Relaxed structures: Fm-3m Al(110) on P63/mmc InSe(0001)

5 cells of Al(110) on 4 of InSe(0001), with [001] along [11-20]; the film is strained by +1.2% and −0.8% in the plane and +0.0% along its normal. The learned potential PET-MAD placed the film on the substrate, for up to three pairs of terminations. DFT then relaxed up to 6 Å on each side of the interface, with the rest of the substrate held and the rest of the film rigid, and the same atoms of each slab alone.

The interface (Al45In24Se24), relaxed in r2SCAN+rVV10:
93
Lattice="4.0256 0 0 0 13.9452 0 0 0 50.4" pbc="T T F"
Se 0.006 2.33 7.143
Se 2.019 5.816 7.143
Se 0.006 9.303 7.143
Se 2.019 12.789 7.143
In 2.019 1.17 8.412
In 0.006 4.656 8.412
In 2.019 8.142 8.412
In 0.006 11.629 8.412
In 2.013 1.162 11.21
In 0 4.648 11.21
In 2.013 8.135 11.21
In 0 11.621 11.21
Se 0 2.324 12.477
Se 2.013 5.81 12.477
Se 0 9.297 12.477
Se 2.013 12.783 12.477
Se 2.013 1.162 15.606
Se 0 4.648 15.606
Se 2.013 8.135 15.606
Se 0 11.621 15.606
In 0 2.324 16.874
In 2.013 5.81 16.874
In 0 9.297 16.874
In 2.013 12.783 16.874
In 0 2.324 19.665
In 2.013 5.81 19.665
In 0 9.297 19.665
In 2.013 12.783 19.665
Se 2.013 1.162 20.933
Se 0 4.648 20.933
Se 2.013 8.135 20.933
Se 0 11.621 20.933
Se 0 2.324 24.062
Se 2.013 5.81 24.062
Se 0 9.297 24.062
Se 2.013 12.783 24.062
In 2.01 1.165 25.317
In 0.002 4.649 25.321
In 2.013 8.136 25.307
In 0.002 11.62 25.311
In 1.998 1.185 28.101
In 4.008 4.638 28.112
In 2.035 8.167 28.083
In 4.016 11.584 28.088
Se 4.008 2.319 29.418
Se 1.993 5.853 29.407
Se 0.027 9.293 29.423
Se 2.002 12.756 29.392
Al 1.55 6.527 32.166
Al 1.524 9.333 32.17
Al 1.554 12.137 32.153
Al 1.539 0.989 32.276
Al 1.543 3.73 32.273
Al 3.557 5.159 33.483
Al 3.55 7.934 33.47
Al 3.551 10.732 33.466
Al 3.557 13.505 33.482
Al 3.555 2.36 33.576
Al 1.542 0.95 35.031
Al 1.541 3.769 35.031
Al 1.536 6.555 34.987
Al 1.543 9.334 34.978
Al 1.535 12.111 34.983
Al 3.554 2.36 36.424
Al 3.55 5.16 36.41
Al 3.552 7.947 36.397
Al 3.552 10.721 36.397
Al 3.55 13.504 36.41
Al 1.538 0.966 37.881
Al 1.538 3.755 37.881
Al 1.538 6.544 37.881
Al 1.538 9.333 37.881
Al 1.538 12.122 37.881
Al 3.549 2.358 39.319
Al 3.549 5.147 39.319
Al 3.549 7.936 39.319
Al 3.549 10.725 39.319
Al 3.549 13.514 39.319
Al 1.538 0.961 40.686
Al 1.538 3.75 40.686
Al 1.538 6.54 40.686
Al 1.538 9.328 40.686
Al 1.538 12.118 40.686
Al 3.55 2.349 42.155
Al 3.55 5.138 42.155
Al 3.55 7.927 42.155
Al 3.55 10.716 42.155
Al 3.55 13.505 42.155
Al 1.538 0.952 43.464
Al 1.538 3.741 43.464
Al 1.538 6.53 43.464
Al 1.538 9.319 43.464
Al 1.538 12.108 43.464

The strained slab of Fm-3m Al(110) alone (Al45), relaxed in r2SCAN+rVV10:
45
Lattice="4.0256 0 0 0 13.9452 0 0 0 25.6" pbc="T T F"
Al 1.533 0.974 7.135
Al 1.533 3.763 7.135
Al 1.533 6.552 7.135
Al 1.533 9.341 7.135
Al 1.533 12.13 7.135
Al 3.546 2.369 8.446
Al 3.546 5.158 8.446
Al 3.546 7.947 8.446
Al 3.546 10.736 8.446
Al 3.546 13.525 8.446
Al 1.533 0.975 9.931
Al 1.533 3.764 9.931
Al 1.533 6.553 9.931
Al 1.533 9.342 9.931
Al 1.533 12.131 9.931
Al 3.546 2.371 11.335
Al 3.546 5.16 11.335
Al 3.546 7.949 11.335
Al 3.546 10.738 11.335
Al 3.546 13.527 11.335
Al 1.534 0.978 12.795
Al 1.534 3.767 12.795
Al 1.534 6.556 12.795
Al 1.534 9.345 12.795
Al 1.534 12.134 12.795
Al 3.545 2.369 14.233
Al 3.545 5.158 14.233
Al 3.545 7.947 14.233
Al 3.545 10.736 14.233
Al 3.545 13.525 14.233
Al 1.533 0.973 15.599
Al 1.533 3.762 15.599
Al 1.533 6.551 15.599
Al 1.533 9.34 15.599
Al 1.533 12.129 15.599
Al 3.546 2.36 17.068
Al 3.546 5.149 17.068
Al 3.546 7.938 17.068
Al 3.546 10.728 17.068
Al 3.546 13.517 17.068
Al 1.533 0.964 18.377
Al 1.533 3.753 18.377
Al 1.533 6.542 18.377
Al 1.533 9.331 18.377
Al 1.533 12.12 18.377
